Relaxed structures from a DFT study of SiFI3 adsorbed on Mo/Si-terminated tetragonal MoSi2(110)

They can include metastable forms and reference structures, such as a clean host or a free molecule. Learned potentials proposed many of the starting structures, and made any amorphous part.

A slab (FI3Mo28Si57), relaxed in rev-vdW-DF2 with the first 42 atoms held:
89
Lattice="12.0174 0 0 -6.0044 10.4182 0 0 0 25" pbc="T T F"
Si 10.746 0.245 6
Mo 8.155 0.744 6
Si 5.564 1.243 6
Si 3.021 1.733 6
Mo 0.43 2.232 6
Si 9.857 2.732 6
Si 7.314 3.222 6
Mo 4.723 3.721 6
Si 2.132 4.22 6
Si -0.411 4.71 6
Mo -3.002 5.209 6
Si 6.424 5.708 6
Si 3.881 6.198 6
Mo 1.29 6.697 6
Si -1.301 7.197 6
Si -3.844 7.686 6
Mo 5.583 8.186 6
Si 2.992 8.685 6
Si 0.449 9.175 6
Mo -2.142 9.674 6
Si -4.733 10.173 6
Mo 0 0 8.274
Si 9.426 0.499 8.274
Si 6.884 0.989 8.274
Mo 4.293 1.488 8.274
Si 1.702 1.988 8.274
Si -0.841 2.477 8.274
Mo 8.585 2.977 8.274
Si 5.994 3.476 8.274
Si 3.451 3.966 8.274
Mo 0.86 4.465 8.274
Si -1.731 4.964 8.274
Si 7.744 5.454 8.274
Mo 5.153 5.953 8.274
Si 2.562 6.452 8.274
Si 0.019 6.942 8.274
Mo -2.572 7.441 8.274
Si 6.854 7.941 8.274
Si 4.312 8.431 8.274
Mo 1.721 8.93 8.274
Si -0.871 9.429 8.274
Si -3.413 9.919 8.274
Mo 8.156 0.755 10.522
Mo 0.429 2.235 10.509
Mo 9.015 5.196 10.523
Mo 1.284 6.697 10.508
Mo 5.578 8.18 10.518
Mo -2.143 9.682 10.52
Si 10.744 0.246 10.559
Si 5.561 1.252 10.581
Si 3.015 1.734 10.573
Si 9.862 2.73 10.569
Si 7.309 3.223 10.611
Mo 4.72 3.721 10.554
Si 2.131 4.221 10.564
Si -0.411 4.71 10.568
Si 6.421 5.7 10.581
Si 3.875 6.2 10.572
Si -1.301 7.196 10.557
Si -3.846 7.684 10.554
Si 2.99 8.684 10.564
Si 0.446 9.177 10.56
Si -4.732 10.174 10.563
Mo 0.867 4.472 12.722
Mo -2.577 7.434 12.703
Mo 1.713 8.937 12.712
Mo 6.007 10.414 12.708
Si 9.407 0.468 12.809
Si 6.899 0.986 12.796
Mo 4.274 1.457 12.774
Si 1.656 1.987 12.814
Si -0.805 2.478 12.817
Mo 8.62 2.97 12.783
Si 3.474 3.963 12.809
Si -1.735 4.991 12.812
Si 7.765 5.459 12.798
Mo 5.148 5.987 12.768
Si 2.526 6.469 12.805
Si 0.038 6.941 12.819
Si 6.847 7.971 12.807
Si 4.33 8.457 12.81
Si -0.895 9.393 12.809
Si -3.402 9.888 12.81
Si 5.984 3.472 13.101
I 4.297 1.383 15.612
I 8.695 2.951 15.638
Si 6.03 3.462 15.647
I 5.197 6.04 15.604
F 6.015 3.47 17.282

A slab (FI3Mo28Si57), relaxed in rev-vdW-DF2 with the first 42 atoms held:
89
Lattice="12.0174 0 0 -6.0044 10.4182 0 0 0 25" pbc="T T F"
Si 10.746 0.245 6
Mo 8.155 0.744 6
Si 5.564 1.243 6
Si 3.021 1.733 6
Mo 0.43 2.232 6
Si 9.857 2.732 6
Si 7.314 3.222 6
Mo 4.723 3.721 6
Si 2.132 4.22 6
Si -0.411 4.71 6
Mo -3.002 5.209 6
Si 6.424 5.708 6
Si 3.881 6.198 6
Mo 1.29 6.697 6
Si -1.301 7.197 6
Si -3.844 7.686 6
Mo 5.583 8.186 6
Si 2.992 8.685 6
Si 0.449 9.175 6
Mo -2.142 9.674 6
Si -4.733 10.173 6
Mo 0 0 8.274
Si 9.426 0.499 8.274
Si 6.884 0.989 8.274
Mo 4.293 1.488 8.274
Si 1.702 1.988 8.274
Si -0.841 2.477 8.274
Mo 8.585 2.977 8.274
Si 5.994 3.476 8.274
Si 3.451 3.966 8.274
Mo 0.86 4.465 8.274
Si -1.731 4.964 8.274
Si 7.744 5.454 8.274
Mo 5.153 5.953 8.274
Si 2.562 6.452 8.274
Si 0.019 6.942 8.274
Mo -2.572 7.441 8.274
Si 6.854 7.941 8.274
Si 4.312 8.431 8.274
Mo 1.721 8.93 8.274
Si -0.871 9.429 8.274
Si -3.413 9.919 8.274
Mo 8.161 0.747 10.51
Mo 0.428 2.245 10.522
Mo -2.999 5.206 10.511
Mo 1.286 6.688 10.519
Mo 5.585 8.177 10.519
Mo -2.136 9.678 10.52
Si 10.746 0.246 10.559
Si 5.575 1.242 10.568
Si 3.027 1.737 10.577
Si 9.857 2.733 10.572
Si 7.315 3.222 10.567
Mo 4.727 3.72 10.55
Si 2.133 4.219 10.613
Si -0.416 4.712 10.572
Si 6.434 5.706 10.569
Si 3.888 6.191 10.576
Si -1.299 7.195 10.563
Si -3.845 7.684 10.565
Si 2.994 8.687 10.557
Si 0.45 9.177 10.566
Si -4.732 10.172 10.553
Mo 0.002 -0.001 12.702
Mo 8.579 2.976 12.727
Mo -2.568 7.442 12.712
Mo 1.726 8.93 12.711
Si 9.404 0.506 12.821
Si 6.907 0.981 12.808
Mo 4.292 1.461 12.766
Si 1.678 1.965 12.78
Si -0.827 2.461 12.825
Si 5.97 3.48 12.823
Mo 0.85 4.468 12.772
Si -1.759 4.963 12.822
Si 7.776 5.457 12.815
Mo 5.157 5.978 12.77
Si 2.547 6.475 12.774
Si 0.042 6.961 12.822
Si 6.838 7.967 12.819
Si 4.331 8.472 12.801
Si -0.889 9.402 12.82
Si -3.408 9.88 12.804
Si 3.471 3.962 13.033
F 1.178 4.41 15.112
Si 2.839 4.086 15.467
I 3.931 1.477 15.563
I 4.773 6.124 15.566
I 2.423 4.148 17.961
